Relaxed structures from a DFT study of a free-standing (001) film of 10 cation layers cut from α-PbO2-type (Pbcn) TiO2; indexed on a 4.5 × 5.5 × 4.9 Å cell, bare

They can include metastable forms, forms that only their symmetry keeps from distorting, and reference structures, such as a clean host or a free molecule. Many lattices were held, and may come from another functional. Learned potentials proposed many of the starting structures, and made any amorphous part.

A film (40 O and 20 Ti atoms), relaxed in r2SCAN+rVV10:
60
Lattice="4.5346 0 0 0 5.4975 0 0 0 37.6" pbc="T T F"
O 3.475 2.306 7.022
O 3.326 5.055 7.026
Ti 4.295 0.925 7.851
Ti 2.508 3.671 7.85
O 1.283 2.1 8.563
O 0.984 4.848 8.562
O 3.491 0.735 9.466
O 3.313 3.483 9.464
Ti 2.148 1.882 10.217
Ti 0.12 4.63 10.215
O 1.036 0.676 11.071
O 1.234 3.425 11.07
O 3.297 2.132 11.866
O 3.505 4.881 11.864
Ti 4.48 0.997 12.708
Ti 2.324 3.747 12.708
O 1.221 2.114 13.522
O 1.045 4.863 13.52
O 3.489 0.658 14.312
O 3.315 3.407 14.311
Ti 2.238 1.8 15.129
Ti 0.03 4.549 15.128
O 1.037 0.65 15.963
O 1.233 3.399 15.962
O 3.303 2.106 16.752
O 3.499 4.855 16.751
Ti 4.517 0.968 17.584
Ti 2.287 3.717 17.584
O 1.225 2.101 18.406
O 1.043 4.85 18.405
O 3.493 0.643 19.195
O 3.311 3.391 19.194
Ti 2.249 1.776 20.016
Ti 0.019 4.524 20.016
O 1.037 0.637 20.85
O 1.233 3.386 20.848
O 3.304 2.093 21.638
O 3.499 4.842 21.636
Ti 4.506 0.944 22.471
Ti 2.298 3.692 22.471
O 1.221 2.085 23.289
O 1.047 4.834 23.287
O 3.491 0.63 24.079
O 3.315 3.379 24.078
Ti 2.213 1.746 24.892
Ti 0.056 4.495 24.891
O 1.032 0.611 25.736
O 1.24 3.36 25.734
O 3.303 2.068 26.53
O 3.501 4.816 26.529
Ti 4.416 0.862 27.384
Ti 2.389 3.61 27.383
O 1.223 2.009 28.136
O 1.046 4.757 28.134
O 3.553 0.644 29.038
O 3.254 3.393 29.037
Ti 2.029 1.822 29.75
Ti 0.242 4.569 29.749
O 1.212 0.437 30.573
O 1.061 3.186 30.578
